Relaxed surfaces of Sr7Bi2F10 (I4/mmm)

Miller indices refer to the conventional cell with roughly a = 4.1 Å, c = 46.2 Å. A slab's termination, or an adsorbate's site, needn't be the most stable one. Unless it was free, the lattice is the bulk crystal's, which may come from another functional.

A (109) slab (8 Bi, 40 F and 28 Sr atoms), relaxed in r2SCAN:
76
Lattice="4.0781 0 0 -2.0391 29.4868 0 0 0 26.982" pbc="T T F"
F 2.039 6.581 7.734
F 0 10.21 7.839
F 0 23.15 7.835
F 2.039 13.802 8.093
F 2.039 26.769 8.058
Sr 0 7.803 8.535
Sr 2.039 4.225 8.568
Sr 0 20.771 8.63
Sr 2.039 24.354 8.644
Sr 2.039 11.378 8.68
Bi 0 1.325 8.774
Bi 2.039 17.853 8.802
Sr 0 14.919 8.901
Sr 0 27.89 8.871
F 0 5.37 9.282
F 2.039 21.903 9.347
F 2.039 8.945 9.408
F 0 25.489 9.545
F 0 12.522 9.583
F 2.039 4.178 10.974
F 0 7.68 11.002
F 0 20.704 11.03
F 2.039 11.22 11.132
F 2.039 24.181 11.088
Sr 2.039 1.765 11.707
Sr 0 18.28 11.731
Sr 0 5.3 11.817
Sr 2.039 8.852 11.906
Sr 2.039 21.821 11.896
Sr 0 12.334 12.026
Sr 0 25.304 11.994
Bi 2.039 28.16 12.132
Bi 2.039 15.19 12.166
F 0 2.925 12.588
F 2.039 19.436 12.619
F 2.039 6.475 12.674
F 0 9.989 12.775
F 0 22.977 12.759
F 2.039 1.732 14.207
F 0 18.23 14.223
F 0 5.246 14.308
F 2.039 8.795 14.394
F 2.039 21.771 14.363
Bi 2.039 13.047 14.85
Bi 2.039 26.018 14.816
Sr 0 15.903 14.988
Sr 0 28.873 14.956
Sr 0 2.868 15.076
Sr 2.039 19.386 15.086
Sr 2.039 6.421 15.165
Sr 0 9.956 15.275
Sr 0 22.927 15.251
F 0 0.5 15.85
F 2.039 17.026 15.894
F 2.039 4.041 15.98
F 0 7.542 16.008
F 0 20.503 15.952
F 0 15.718 17.437
F 0 28.685 17.399
F 0 2.775 17.574
F 2.039 19.304 17.635
F 2.039 6.351 17.7
Sr 0 13.317 18.111
Sr 0 26.288 18.081
Bi 2.039 10.396 18.208
Bi 2.039 23.354 18.18
Sr 0 0.342 18.302
Sr 2.039 16.854 18.338
Sr 2.039 3.917 18.447
Sr 0 7.495 18.414
Sr 0 20.436 18.352
F 2.039 14.438 18.924
F 2.039 27.405 18.889
F 2.039 1.511 19.143
F 0 18.057 19.147
F 0 5.139 19.248

A (105) slab (6 Bi, 30 F and 21 Sr atoms), relaxed in r2SCAN:
57
Lattice="4.0781 0 0 -2.0391 25.2316 0 0 0 26.9371" pbc="T T F"
F 2.039 7.938 7.953
Bi 2.039 11.932 8.314
Sr 0 9.225 8.489
F 2.039 19.345 8.616
F 0 4.645 8.772
Sr 2.039 5.96 9.342
F 0 15.959 9.257
Sr 0 20.432 9.363
F 2.039 1.228 9.55
Sr 2.039 17.13 9.849
F 0 7.258 9.936
Sr 0 2.566 10.052
Sr 0 13.755 10.338
F 0 18.417 10.541
F 2.039 3.864 10.66
F 2.039 14.985 11.03
Sr 0 24.454 10.968
Bi 2.039 10.708 11.152
F 0 0.475 11.41
Bi 2.039 21.752 11.749
F 2.039 6.561 11.768
Sr 0 7.904 12.32
F 2.039 17.587 12.31
F 0 3.095 12.492
F 0 14.038 12.828
Sr 0 18.851 12.99
Sr 2.039 4.44 13.06
F 0 24.951 13.325
Sr 2.039 15.345 13.469
F 0 5.739 13.612
Sr 0 1.017 13.877
Sr 0 11.839 13.947
F 0 16.651 14.11
F 2.039 2.363 14.445
F 2.039 13.102 14.627
Sr 0 22.785 14.617
Bi 2.039 8.938 15.189
F 2.039 24.129 15.169
F 2.039 4.982 15.527
Bi 2.039 19.981 15.785
F 2.039 15.705 15.907
Sr 0 6.235 15.969
F 0 1.593 16.277
F 0 12.272 16.396
Sr 0 16.934 16.6
Sr 2.039 2.892 16.885
F 0 23.432 17.001
Sr 2.039 13.559 17.088
F 0 4.23 17.388
Sr 0 10.258 17.574
Sr 2.039 24.729 17.595
F 0 14.73 17.681
F 2.039 0.812 18.166
F 2.039 11.344 18.321
Sr 0 21.465 18.448
Bi 2.039 18.757 18.623
F 2.039 22.752 18.984

A (107) slab (6 Bi, 30 F and 21 Sr atoms), relaxed in r2SCAN with the first 25 atoms held:
57
Lattice="4.0781 0 0 -2.0391 27.1371 0 0 0 26.1262" pbc="T T F"
F 0 15.493 11.065
F 0 0.154 11.168
Bi 0 4.29 11.329
F 2.039 11.96 11.277
F 0 23.766 11.386
F 0 8.426 11.489
Sr 2.039 1.357 11.913
Sr 2.039 24.992 12.144
Sr 0 21.49 12.376
F 2.039 14.421 12.799
F 0 26.218 12.903
F 0 10.887 13.011
Bi 2.039 18.557 12.96
F 2.039 22.693 13.12
F 2.039 7.354 13.224
Sr 0 15.625 13.544
Sr 2.039 12.123 13.776
Sr 0 8.579 13.981
Sr 2.039 5.078 14.213
F 0 13.348 14.533
F 2.039 25.146 14.637
F 2.039 9.815 14.746
Bi 0 2.145 14.797
F 0 21.621 14.854
F 0 6.281 14.958
F 0 1.938 7.586
F 0 25.683 7.956
Sr 2.039 3.129 8.303
Bi 0 5.773 8.557
Sr 2.039 26.935 8.671
Sr 0 23.466 9
F 2.039 16.543 9.328
F 2.039 0.994 9.455
Bi 2.039 20.638 9.457
F 0 13.065 9.565
F 2.039 24.687 9.661
F 2.039 9.607 9.818
Sr 0 17.73 9.986
Sr 2.039 14.266 10.301
Sr 0 10.76 10.475
Sr 2.039 7.35 10.72
Sr 0 26.323 15.3
Sr 2.039 22.79 15.607
Sr 0 19.317 15.914
F 2.039 12.309 16.298
F 0 24.094 16.3
F 0 8.761 16.48
Bi 2.039 16.403 16.519
F 2.039 20.546 16.585
F 2.039 5.306 16.68
Sr 0 13.537 16.922
Sr 2.039 10.004 17.234
Sr 2.039 3.068 17.45
Sr 0 6.503 17.443
F 0 11.246 17.946
F 2.039 7.696 18.208
F 0 4.091 18.323

A (103) slab (6 Bi, 30 F and 21 Sr atoms), relaxed in r2SCAN:
57
Lattice="4.0781 0 0 -2.0391 23.877 0 0 0 28.5834" pbc="T T F"
Bi 0 4.535 8.381
F 0 0.537 8.652
F 2.039 8.579 8.654
Sr 2.039 1.898 8.976
Sr 0 9.849 9.096
F 2.039 11.225 9.39
Sr 2.039 6.62 10.117
F 0 21.292 10.053
F 2.039 14.23 10.238
Sr 2.039 22.698 10.348
F 0 7.962 10.593
F 2.039 0.192 10.719
Sr 0 15.341 10.805
Bi 0 3.791 11.389
F 0 10.702 11.369
Sr 2.039 12.108 11.689
Sr 0 19.531 11.746
F 2.039 20.838 11.991
F 0 13.444 12.206
F 2.039 7.341 12.524
F 2.039 23.661 12.641
Sr 0 8.721 12.948
Sr 2.039 1.211 12.973
Bi 2.039 16.997 12.972
F 2.039 10.152 13.293
Sr 2.039 5.378 14.01
F 0 20.405 13.987
F 2.039 12.971 14.118
Sr 2.039 21.787 14.292
F 0 6.727 14.465
Sr 0 14.32 14.573
F 0 23.17 14.597
F 0 9.546 15.291
Bi 0 2.7 15.612
Sr 2.039 10.977 15.636
Sr 0 18.487 15.611
F 2.039 19.914 15.942
F 0 12.357 16.059
F 2.039 6.253 16.377
F 2.039 22.737 16.592
Sr 2.039 0.167 16.838
Sr 0 7.59 16.894
F 2.039 8.996 17.214
Bi 2.039 15.907 17.195
Sr 2.039 4.356 17.779
F 0 19.506 17.864
F 2.039 11.736 17.99
Sr 2.039 20.877 18.235
F 0 5.468 18.346
Sr 0 13.078 18.467
F 0 22.283 18.53
F 0 8.472 19.194
Sr 2.039 9.849 19.487
Sr 0 17.8 19.607
F 0 11.119 19.929
F 2.039 19.161 19.931
Bi 2.039 15.163 20.203
